Relaxed structures from a DFT study of these cases:
- an N vacancy with added F near the interface of SiO2 on the polar faces of GaN
- an N vacancy near the interface of SiO2 on the polar faces of GaN

They can include metastable forms and reference structures, such as a clean host or a free molecule. Learned potentials proposed many of the starting structures, and made any amorphous part.

A periodic cell (FGa79H6N74O73Si33), relaxed in r2SCAN:
266
Lattice="11.4786 0 0 -0.4415 11.4701 0 0.483 -0.349 25.1699" pbc="T T T"
N 2.299 8.886 0.424
N 8.46 7.243 0.49
N 4.599 11.15 0.582
N 9.38 4.219 0.683
N 6.251 4.921 0.729
N 3.227 5.771 0.699
N 0.118 6.514 0.702
N 5.413 8.052 0.667
N 1.89 0.501 0.846
N 1.016 3.508 0.832
N 10.711 9.604 0.811
N 7.723 10.39 0.816
N 10.317 1.229 0.888
N 7.199 1.964 0.879
N 4.116 2.765 0.953
Ga 8.016 5.472 1.247
Ga 1.883 7.098 1.242
Ga 10.255 7.774 1.23
Ga 4.077 9.388 1.198
Ga 3.727 0.923 1.327
Ga 11.122 4.773 1.34
Ga 7.2 8.587 1.304
Ga 1.03 10.129 1.308
Ga 6.761 0.15 1.362
Ga 8.977 2.469 1.419
Ga 2.768 4.037 1.423
Ga 5.002 6.243 1.354
Ga 0.564 1.746 1.485
Ga 5.887 3.227 1.512
Ga 9.453 10.93 1.47
N 8.066 5.538 3.239
N 1.912 7.087 3.221
N 10.259 7.819 3.221
N 4.102 9.358 3.203
N 6.759 0.164 3.326
N 3.693 0.934 3.312
N 11.151 4.758 3.298
N 4.998 6.298 3.297
N 7.196 8.578 3.259
N 1.034 10.113 3.265
N 0.588 1.722 3.404
N 8.955 2.48 3.372
N 5.881 3.235 3.426
N 2.776 4.02 3.358
N 9.418 10.892 3.393
Ga 1.925 0.425 3.937
Ga 9.379 4.282 3.946
Ga 3.228 5.816 3.93
Ga 0.134 6.56 3.861
Ga 8.514 7.304 3.912
Ga 5.423 8.09 3.909
Ga 2.361 8.852 3.907
Ga 10.748 9.592 3.911
Ga 4.554 11.12 3.943
Ga 10.292 1.215 4.003
Ga 7.199 1.94 4
Ga 4.098 2.722 3.984
Ga 1.006 3.517 3.981
Ga 6.326 5.041 3.97
Ga 7.638 10.356 3.951
N 0.156 6.554 5.823
N 1.917 0.435 5.89
N 10.293 1.212 5.95
N 7.189 1.953 5.942
N 4.104 2.737 5.936
N 1.011 3.505 5.916
N 9.378 4.287 5.9
N 6.322 5.047 5.923
N 3.25 5.81 5.879
N 8.526 7.323 5.875
N 5.444 8.088 5.888
N 2.371 8.86 5.872
N 10.761 9.625 5.858
N 7.64 10.362 5.909
N 4.563 11.126 5.913
Ga 3.674 0.937 6.532
Ga 0.603 1.709 6.539
Ga 8.952 2.496 6.535
Ga 2.775 4.039 6.522
Ga 11.155 4.783 6.5
Ga 1.916 7.072 6.489
Ga 10.315 7.838 6.456
Ga 1.042 10.129 6.516
Ga 9.413 10.871 6.515
Ga 6.77 0.166 6.57
Ga 5.882 3.26 6.555
Ga 8.072 5.562 6.581
Ga 5.002 6.312 6.571
Ga 7.209 8.584 6.559
Ga 4.13 9.348 6.563
N 11.142 4.766 8.444
N 1.941 7.069 8.427
N 10.37 7.869 8.37
N 6.783 0.171 8.537
N 3.677 0.946 8.485
N 0.614 1.7 8.505
N 8.935 2.497 8.47
N 5.878 3.274 8.512
N 2.754 4.057 8.457
N 5.012 6.309 8.548
N 7.225 8.582 8.534
N 4.146 9.346 8.547
N 1.065 10.151 8.481
N 9.412 10.874 8.468
N 8.059 5.575 8.553
Ga 10.27 1.215 9.024
Ga 4.073 2.773 9.045
Ga 0.18 6.547 9.007
Ga 1.003 3.522 9.097
Ga 9.377 4.272 9.13
Ga 2.336 8.828 9.113
Ga 10.782 9.651 9.079
Ga 4.562 11.167 9.126
Ga 1.945 0.433 9.174
Ga 7.185 1.982 9.151
Ga 3.232 5.812 9.174
Ga 8.617 7.355 9.175
Ga 5.486 8.062 9.212
Ga 7.675 10.356 9.192
Ga 6.301 5.034 9.251
N 10.258 1.207 10.931
N 3.978 2.788 10.925
N 0.117 6.568 10.928
N 7.142 1.984 11.112
N 0.93 3.504 11.066
N 9.334 4.229 11.058
N 3.185 5.821 11.095
Ga 10.119 7.777 11.074
N 2.315 8.827 11.057
N 10.786 9.598 11.077
N 4.526 11.18 11.115
N 7.702 10.36 11.162
N 1.937 0.434 11.26
N 6.188 4.973 11.295
N 5.431 8.086 11.257
Ga 0.518 1.691 11.468
Ga 4.05 9.379 11.46
Ga 11.099 4.832 11.635
Ga 3.738 1.082 11.744
Ga 8.954 2.422 11.732
Ga 5.69 3.12 11.727
Ga 9.515 10.91 11.708
Ga 6.777 0.205 11.753
Ga 2.702 4.044 11.759
Ga 1.811 7.045 11.811
Ga 1.031 10.058 11.889
Ga 7.945 5.206 11.98
Ga 4.856 6.29 11.989
Ga 7.029 8.782 12.102
F 8.04 7.138 12.251
O 4.844 2.051 13.192
O 10.738 -0.038 13.305
H 2.668 3.936 13.277
H 1.685 6.964 13.32
O 11.054 5.228 13.385
O 6.582 -0.065 13.502
O 9.011 1.946 13.474
O 1.436 9.717 13.612
O 8.4 4.859 13.652
O 4.755 6.321 13.813
O 7.229 9.049 13.855
Si 9.788 0.815 14.335
Si 9.798 5.231 14.372
Si 6.931 10.478 14.558
Si 4.91 2.438 14.803
O 6.08 3.574 14.876
O 3.179 8.089 14.914
Si 2.326 9.469 14.918
O 3.424 10.678 14.943
O 8.307 11.225 15.003
Si 3.885 6.648 15.149
O 9.661 6.676 15.145
O 3.455 2.971 15.239
O 2.721 5.505 15.356
O 10.684 1.538 15.475
O 10 4.135 15.514
O 5.283 1.224 15.785
O 5.927 10.298 15.821
O 0.958 3.428 15.875
Si 2.458 4.02 15.962
O 7.402 5.737 15.998
Si 4.55 11.118 16.027
Si 10.905 2.994 16.161
Si 6.816 4.215 16.184
Si 8.592 6.822 16.349
O 1.465 9.507 16.27
O 4.761 6.722 16.552
O 8.242 8.404 16.586
O 7.87 3.15 16.793
O 10.465 9.858 16.88
O 5.639 4.381 17.294
O 2.77 4.06 17.524
Si 0.465 9.58 17.508
Si 8.986 9.553 17.475
O 3.981 10.831 17.506
O 10.346 2.936 17.701
O 8.046 10.852 17.718
O 9.168 6.354 17.799
Si 5.295 5.869 17.855
Si 8.77 3.026 18.15
O 0.513 8.175 18.337
O 0.909 10.799 18.505
O 6.651 6.366 18.646
Si 2.781 4.833 18.921
Si 4.744 -0.206 19.033
Si 7.902 0.161 19.029
O 8.386 1.694 18.964
O 4.121 5.754 18.965
Si 8.185 5.893 19.012
O 9.325 9.07 18.994
O 6.314 0.092 19.114
O 8.385 4.282 19.114
O 1.479 5.779 19.091
O 3.962 1.184 19.327
Si 0.995 7.243 19.574
Si 1.119 -0.185 20.044
O 2.802 3.639 19.992
O 3.885 10.04 20.021
O 1.614 1.329 20.346
Si 3.064 2.089 20.331
O 2.271 7.941 20.276
Si 9.385 10.011 20.323
O 8.636 6.566 20.408
O 8.038 10.896 20.365
O 10.588 11.094 20.367
O 11.258 7.016 20.641
Si 2.771 9.321 20.951
O 1.504 10.325 21.047
Si 9.796 7.294 21.267
O 9.556 8.887 21.455
O 3.905 2.216 21.706
O 5.353 0.071 22.301
O 3.213 8.95 22.476
Si 4.827 1.496 22.799
O 9.658 6.725 22.807
O 5.738 8.985 23.379
O 4.923 4.494 23.486
O 11.075 4.594 23.527
O 2.33 5.077 23.542
O 1.091 7.679 23.516
O 9.777 2.245 23.602
O 6.042 2.259 23.566
O 8.364 4.426 23.615
O 6.979 6.589 23.638
O 1.134 1.228 23.724
Ga 5.608 10.726 23.743
O 7.795 -0.221 23.777
O 4.284 6.936 23.783
Si 2.262 8.729 23.786
O 8.342 8.662 23.792
O 9.923 10.681 23.802
Ga 6.605 4.027 23.947
Ga 0.758 5.919 23.907
Si 8.536 7.075 23.915
O 1.615 10.229 23.878
O 3.718 1.025 23.96
Si 9.793 3.786 24.026
Ga 10.866 0.921 24.082
Si 3.782 5.41 24.07
Si 5.741 7.587 24.064
Si 8.455 10.196 24.213
Si 2.312 0.304 24.257
H 7.652 1.586 25.022
H 1.511 3.104 24.978
H 11.143 9.377 24.964
H 4.686 2.445 25.108

A periodic cell (FGa79H6N74O73Si33, charge +1, net moment 1 μB), relaxed in r2SCAN:
266
Lattice="11.4786 0 0 -0.4415 11.4701 0 0.483 -0.349 25.1699" pbc="T T T"
N 2.298 8.883 0.427
N 8.458 7.238 0.501
N 4.596 11.148 0.582
N 9.379 4.217 0.691
N 6.249 4.919 0.734
N 3.225 5.77 0.703
N 0.116 6.513 0.706
N 5.412 8.05 0.67
N 1.889 0.498 0.847
N 1.015 3.506 0.835
N 10.71 9.599 0.817
N 7.722 10.388 0.827
N 10.316 1.225 0.892
N 7.197 1.962 0.881
N 4.114 2.763 0.955
Ga 8.014 5.468 1.247
Ga 1.882 7.097 1.238
Ga 10.254 7.771 1.229
Ga 4.074 9.386 1.191
Ga 3.726 0.921 1.319
Ga 11.122 4.771 1.338
Ga 7.198 8.585 1.303
Ga 1.03 10.127 1.303
Ga 6.758 0.149 1.356
Ga 8.977 2.465 1.415
Ga 2.767 4.035 1.419
Ga 5 6.242 1.35
Ga 0.564 1.744 1.481
Ga 5.885 3.225 1.508
Ga 9.453 10.928 1.469
N 8.065 5.535 3.248
N 1.91 7.085 3.227
N 10.259 7.817 3.231
N 4.1 9.357 3.204
N 6.757 0.163 3.327
N 3.691 0.932 3.313
N 11.152 4.757 3.303
N 4.995 6.296 3.3
N 7.195 8.576 3.266
N 1.033 10.111 3.269
N 0.588 1.72 3.406
N 8.954 2.476 3.374
N 5.879 3.232 3.428
N 2.775 4.019 3.36
N 9.419 10.889 3.399
Ga 1.924 0.423 3.931
Ga 9.381 4.276 3.937
Ga 3.226 5.813 3.926
Ga 0.135 6.557 3.858
Ga 8.513 7.301 3.907
Ga 5.418 8.089 3.899
Ga 2.36 8.851 3.903
Ga 10.749 9.59 3.908
Ga 7.638 10.358 3.94
Ga 4.552 11.118 3.936
Ga 10.293 1.214 3.997
Ga 7.197 1.938 3.993
Ga 4.096 2.719 3.977
Ga 1.008 3.514 3.976
Ga 6.321 5.037 3.96
N 0.155 6.553 5.837
N 1.916 0.432 5.892
N 7.187 1.953 5.942
N 4.102 2.736 5.937
N 1.013 3.503 5.918
N 9.382 4.28 5.9
N 6.316 5.043 5.922
N 3.249 5.809 5.883
N 8.524 7.32 5.892
N 5.438 8.086 5.888
N 2.369 8.859 5.876
N 10.762 9.62 5.87
N 7.64 10.365 5.907
N 4.56 11.125 5.914
N 10.296 1.21 5.951
Ga 10.318 7.836 6.44
Ga 3.672 0.937 6.524
Ga 0.605 1.708 6.534
Ga 8.951 2.489 6.527
Ga 5.877 3.256 6.547
Ga 2.776 4.037 6.52
Ga 11.158 4.775 6.494
Ga 1.921 7.072 6.486
Ga 7.195 8.594 6.529
Ga 1.045 10.129 6.515
Ga 9.413 10.873 6.506
Ga 6.766 0.168 6.559
Ga 8.068 5.542 6.551
Ga 4.999 6.312 6.563
Ga 4.126 9.348 6.557
N 11.145 4.76 8.447
N 1.941 7.072 8.433
N 10.368 7.869 8.401
N 6.781 0.171 8.531
N 3.675 0.949 8.483
N 0.618 1.701 8.509
N 8.935 2.491 8.469
N 5.878 3.275 8.511
N 2.756 4.058 8.462
N 5.014 6.313 8.549
N 7.219 8.591 8.53
N 4.147 9.344 8.55
N 1.064 10.148 8.491
N 9.415 10.874 8.467
N 8.06 5.556 8.551
Ga 10.276 1.217 9.017
Ga 4.074 2.772 9.046
Ga 0.19 6.532 8.997
Ga 8.603 7.344 8.997
Ga 7.182 1.98 9.141
Ga 1.01 3.518 9.1
Ga 9.389 4.254 9.124
Ga 2.342 8.829 9.119
Ga 10.782 9.666 9.08
Ga 4.559 11.169 9.115
Ga 1.949 0.435 9.171
Ga 6.29 5.031 9.243
Ga 3.235 5.811 9.173
Ga 5.48 8.064 9.213
Ga 7.676 10.371 9.181
N 10.269 1.209 10.927
N 3.988 2.796 10.931
N 0.123 6.546 10.918
N 7.141 1.985 11.108
N 0.939 3.504 11.08
N 9.348 4.215 11.058
N 3.195 5.824 11.099
N 2.326 8.829 11.069
N 10.78 9.61 11.091
N 7.713 10.371 11.146
N 4.522 11.187 11.097
Ga 10.248 7.802 11.179
N 1.943 0.436 11.267
N 6.203 4.992 11.29
N 5.454 8.091 11.268
Ga 0.525 1.69 11.476
Ga 4.066 9.389 11.473
Ga 6.768 0.208 11.742
Ga 3.749 1.087 11.747
Ga 8.953 2.404 11.72
Ga 5.698 3.126 11.736
Ga 11.107 4.811 11.655
Ga 9.503 10.93 11.718
Ga 2.715 4.046 11.77
Ga 1.842 7.046 11.824
Ga 7.964 5.196 11.945
F 8.343 7.273 11.942
Ga 1.057 10.074 11.911
Ga 4.864 6.298 12.002
Ga 7.032 8.825 12.106
O 4.879 2.04 13.194
O 10.72 -0.021 13.31
H 2.687 3.942 13.288
H 1.66 6.96 13.325
O 11.02 5.355 13.361
O 6.093 11.204 13.444
O 8.96 1.937 13.464
O 8.364 5.064 13.641
O 1.414 9.704 13.629
O 4.764 6.341 13.817
O 7.336 8.958 13.857
Si 9.752 0.818 14.339
Si 9.787 5.311 14.378
Si 6.939 10.382 14.553
Si 4.931 2.423 14.814
O 6.09 3.573 14.884
O 3.152 8.072 14.919
Si 2.313 9.46 14.937
O 3.42 10.661 14.946
O 8.267 11.217 14.977
Si 3.886 6.643 15.158
O 9.691 6.705 15.225
O 3.47 2.936 15.258
O 2.743 5.476 15.339
O 9.971 4.107 15.406
O 10.642 1.54 15.479
O 5.337 1.182 15.747
O 0.945 3.431 15.814
O 5.918 10.215 15.798
Si 2.455 3.999 15.954
O 7.413 5.739 16.023
Si 4.566 11.085 16.019
Si 10.888 3.013 16.125
Si 6.812 4.222 16.203
O 1.452 9.513 16.283
Si 8.586 6.835 16.4
O 4.76 6.726 16.556
O 8.218 8.413 16.618
O 7.867 3.159 16.805
O 10.448 9.86 16.885
O 5.621 4.384 17.295
O 2.72 4.051 17.521
Si 0.447 9.582 17.521
Si 8.975 9.562 17.499
O 4.011 10.83 17.505
O 10.347 3.005 17.669
O 8.029 10.859 17.724
O 9.156 6.367 17.846
Si 5.28 5.87 17.867
Si 8.778 3.044 18.157
O 0.496 8.173 18.339
O 0.888 10.801 18.516
O 6.632 6.358 18.667
Si 2.752 4.828 18.92
Si 4.751 -0.197 19.037
Si 7.906 0.179 19.041
O 8.43 1.699 18.961
O 4.091 5.752 18.955
Si 8.165 5.894 19.049
O 9.324 9.086 19.015
O 6.316 0.136 19.127
O 8.375 4.284 19.134
O 1.456 5.778 19.099
O 3.943 1.179 19.32
Si 0.981 7.247 19.579
O 2.794 3.637 19.991
O 3.895 10.039 20.016
Si 1.114 -0.181 20.058
Si 3.056 2.088 20.332
O 2.263 7.948 20.269
Si 9.379 10.022 20.348
O 1.604 1.335 20.355
O 8.614 6.568 20.444
O 8.034 10.911 20.376
O 10.587 11.096 20.4
O 11.244 7.029 20.649
Si 2.776 9.323 20.946
O 1.517 10.335 21.051
Si 9.787 7.301 21.285
O 9.537 8.892 21.476
O 3.906 2.215 21.702
O 5.353 0.072 22.298
O 3.214 8.945 22.472
Si 4.825 1.497 22.798
O 9.666 6.727 22.825
O 5.735 8.982 23.38
O 4.921 4.492 23.491
O 11.078 4.585 23.536
O 2.327 5.074 23.548
O 1.09 7.676 23.518
O 9.767 2.24 23.615
O 6.041 2.258 23.569
O 8.364 4.43 23.625
O 6.977 6.582 23.644
O 1.131 1.226 23.728
Ga 5.607 10.724 23.736
O 7.794 -0.225 23.788
O 4.281 6.935 23.788
Si 2.263 8.726 23.78
O 8.333 8.654 23.811
O 9.922 10.673 23.812
Ga 6.605 4.026 23.944
Ga 0.754 5.918 23.903
Si 8.533 7.067 23.924
O 1.617 10.225 23.881
O 3.718 1.024 23.96
Si 9.792 3.782 24.031
Ga 10.863 0.916 24.079
Si 3.779 5.409 24.07
Si 5.739 7.584 24.064
Si 8.452 10.19 24.22
Si 2.312 0.301 24.254
H 7.651 1.585 25.024
H 1.508 3.104 24.98
H 11.141 9.371 24.969
H 4.685 2.444 25.109

A periodic cell (FGa79H6N74O73Si33, charge +1, net moment 1 μB), relaxed in r2SCAN:
266
Lattice="11.4786 0 0 -0.4415 11.4701 0 0.483 -0.349 25.1699" pbc="T T T"
N 2.289 8.867 0.433
N 8.448 7.221 0.511
N 4.583 11.131 0.593
N 9.368 4.202 0.701
N 6.237 4.902 0.744
N 3.21 5.755 0.714
N 0.104 6.5 0.713
N 5.4 8.03 0.683
N 1.876 0.481 0.846
N 0.999 3.49 0.844
N 10.698 9.581 0.824
N 7.711 10.369 0.837
N 10.303 1.208 0.902
N 7.184 1.945 0.89
N 4.097 2.746 0.961
Ga 10.241 7.753 1.245
Ga 4.06 9.367 1.203
Ga 3.709 0.903 1.33
Ga 8.002 5.451 1.26
Ga 1.867 7.082 1.253
Ga 7.187 8.565 1.316
Ga 1.018 10.109 1.308
Ga 6.746 0.131 1.365
Ga 8.964 2.449 1.425
Ga 2.75 4.019 1.431
Ga 11.11 4.759 1.351
Ga 4.984 6.222 1.362
Ga 0.553 1.726 1.489
Ga 5.868 3.205 1.515
Ga 9.443 10.908 1.48
N 1.885 7.067 3.244
N 10.238 7.796 3.245
N 4.077 9.338 3.214
N 6.739 0.143 3.334
N 3.669 0.913 3.321
N 11.135 4.745 3.315
N 8.047 5.516 3.262
N 4.971 6.276 3.311
N 7.177 8.555 3.279
N 1.011 10.09 3.276
N 0.572 1.702 3.415
N 8.939 2.459 3.384
N 5.856 3.212 3.433
N 2.754 4.002 3.37
N 9.406 10.866 3.41
Ga 1.903 0.4 3.944
Ga 9.368 4.259 3.95
Ga 3.2 5.795 3.942
Ga 0.11 6.542 3.889
Ga 8.495 7.282 3.926
Ga 5.396 8.07 3.904
Ga 2.336 8.833 3.92
Ga 10.732 9.563 3.929
Ga 7.623 10.34 3.948
Ga 4.532 11.1 3.942
Ga 10.277 1.192 4.006
Ga 7.178 1.92 3.995
Ga 4.071 2.7 3.987
Ga 0.986 3.498 3.989
Ga 6.299 5.017 3.965
N 1.889 0.404 5.902
N 7.165 1.936 5.941
N 4.069 2.715 5.945
N 0.984 3.489 5.929
N 9.37 4.262 5.913
N 6.287 5.021 5.925
N 3.214 5.79 5.901
N 0.119 6.541 5.872
N 8.495 7.297 5.916
N 5.407 8.067 5.889
N 2.338 8.839 5.893
N 10.739 9.58 5.892
N 7.623 10.348 5.913
N 4.536 11.108 5.917
N 10.276 1.183 5.959
Ga 3.643 0.914 6.535
Ga 0.587 1.692 6.541
Ga 8.932 2.468 6.523
Ga 5.847 3.233 6.542
Ga 2.743 4.015 6.542
Ga 11.143 4.761 6.536
Ga 1.885 7.055 6.518
Ga 10.281 7.813 6.507
Ga 7.161 8.581 6.525
Ga 1.013 10.106 6.548
Ga 9.403 10.842 6.521
Ga 6.743 0.151 6.553
Ga 8.041 5.508 6.552
Ga 4.969 6.291 6.563
Ga 4.097 9.332 6.558
N 6.76 0.155 8.524
N 3.643 0.924 8.493
N 0.602 1.685 8.501
N 8.917 2.473 8.459
N 5.844 3.249 8.502
N 2.719 4.032 8.486
N 11.137 4.755 8.494
N 4.979 6.29 8.547
N 1.889 7.058 8.464
N 10.262 7.827 8.493
N 7.172 8.586 8.525
N 4.118 9.331 8.545
N 1.019 10.117 8.524
N 9.418 10.832 8.477
N 8.026 5.511 8.555
Ga 8.499 7.302 8.949
Ga 10.269 1.192 8.991
Ga 4.045 2.748 9.049
Ga 7.162 1.966 9.119
Ga 9.383 4.227 9.124
Ga 0.126 6.549 9.09
Ga 2.32 8.817 9.129
Ga 4.537 11.152 9.111
Ga 1.908 0.42 9.198
Ga 0.979 3.476 9.16
Ga 6.252 4.999 9.231
Ga 3.194 5.79 9.177
Ga 5.438 8.046 9.197
Ga 10.751 9.591 9.177
Ga 7.671 10.366 9.154
N 10.242 1.202 10.873
N 3.991 2.785 10.935
N 0.138 6.562 10.982
F 8.274 7.271 11.022
N 7.132 1.98 11.082
N 0.918 3.433 11.149
N 9.372 4.2 11.067
N 3.211 5.787 11.106
N 2.355 8.819 11.078
N 7.745 10.376 11.118
N 4.533 11.176 11.1
N 5.457 8.072 11.244
N 10.835 9.609 11.162
N 1.949 0.448 11.271
N 6.212 4.969 11.28
Ga 4.087 9.378 11.476
Ga 6.784 0.201 11.703
Ga 3.749 1.079 11.739
Ga 0.451 1.604 11.665
Ga 8.944 2.388 11.662
Ga 5.699 3.114 11.732
Ga 11.139 4.808 11.675
Ga 9.553 10.941 11.678
Ga 2.704 4.007 11.784
Ga 7.99 5.221 11.85
Ga 1.896 7.02 11.817
Ga 1.127 10.107 11.905
Ga 4.885 6.276 11.987
Ga 10.587 7.841 11.992
Ga 7.073 8.8 11.985
O 10.949 0.312 13.177
O 4.891 2.051 13.202
H 2.72 3.947 13.305
H 1.705 7.029 13.325
O 8.95 1.986 13.432
O 11.13 5.392 13.389
O 6.183 11.236 13.419
O 8.464 5.621 13.485
O 1.468 9.766 13.645
O 7.383 8.912 13.743
O 4.816 6.336 13.8
Si 9.835 0.917 14.265
Si 9.843 5.456 14.335
Si 7.06 10.361 14.45
O 8.482 11.122 14.746
Si 4.951 2.451 14.814
O 6.117 3.61 14.864
O 3.214 8.095 14.867
Si 2.393 9.491 14.931
O 3.534 10.658 14.94
Si 3.94 6.669 15.129
O 9.855 4.11 15.218
O 3.487 2.96 15.28
O 2.791 5.516 15.328
O 9.852 6.732 15.347
O 10.621 1.617 15.483
O 5.392 1.213 15.741
O 0.905 3.559 15.708
O 6.081 10.267 15.741
Si 2.446 4.043 15.918
Si 10.847 3.135 16.034
O 7.504 5.747 16.001
Si 4.699 11.096 15.99
Si 6.838 4.254 16.188
O 1.545 9.521 16.288
Si 8.659 6.85 16.435
O 4.819 6.783 16.522
O 8.279 8.43 16.617
O 7.857 3.167 16.804
O 10.523 9.859 16.865
O 5.636 4.437 17.262
O 2.641 4.078 17.497
Si 0.517 9.572 17.512
Si 9.049 9.581 17.488
O 4.169 10.803 17.482
O 10.346 3.188 17.589
O 8.113 10.892 17.689
Si 5.295 5.919 17.839
O 9.175 6.39 17.898
Si 8.798 3.103 18.135
O 0.541 8.155 18.316
O 0.951 10.782 18.516
O 6.637 6.396 18.66
O 8.543 1.727 18.921
Si 2.762 4.841 18.899
O 4.08 5.795 18.891
Si 4.847 -0.213 19.024
Si 7.994 0.215 19.012
O 9.391 9.113 19.007
O 6.404 0.175 19.127
O 8.348 4.305 19.137
Si 8.158 5.919 19.075
O 1.47 5.775 19.164
O 4.001 1.144 19.297
Si 0.998 7.26 19.593
O 2.906 3.637 19.945
Si 1.187 -0.162 20.046
O 3.988 10.014 19.999
O 1.645 1.373 20.288
Si 3.12 2.083 20.293
O 2.269 7.991 20.271
Si 9.443 10.039 20.348
O 8.118 10.955 20.351
O 10.673 11.084 20.421
O 8.602 6.586 20.471
O 11.243 7.059 20.646
Si 2.844 9.345 20.945
O 1.638 10.417 21.054
Si 9.79 7.316 21.299
O 9.541 8.908 21.481
O 3.939 2.196 21.68
O 5.347 0.046 22.313
O 3.238 8.938 22.477
Si 4.828 1.479 22.801
O 9.671 6.73 22.835
O 5.736 8.963 23.395
O 4.911 4.47 23.508
O 11.067 4.575 23.545
O 1.105 7.656 23.508
O 6.042 2.24 23.573
O 9.758 2.228 23.624
O 8.358 4.421 23.634
O 2.318 5.053 23.557
O 1.117 1.205 23.728
O 6.972 6.566 23.653
O 7.784 -0.241 23.8
O 4.274 6.915 23.796
O 8.328 8.638 23.818
Si 2.272 8.71 23.776
Ga 5.597 10.703 23.756
O 9.911 10.658 23.822
Ga 0.749 5.905 23.913
Si 8.528 7.051 23.934
O 1.62 10.207 23.876
O 3.702 1.023 23.952
Si 9.784 3.77 24.043
Ga 6.598 4.009 23.955
Ga 10.851 0.901 24.091
Si 3.769 5.39 24.083
Si 5.733 7.564 24.077
Si 8.443 10.173 24.231
Si 2.303 0.286 24.252
H 7.639 1.567 25.033
H 1.493 3.09 24.99
H 11.128 9.351 24.976
H 4.66 2.427 25.116
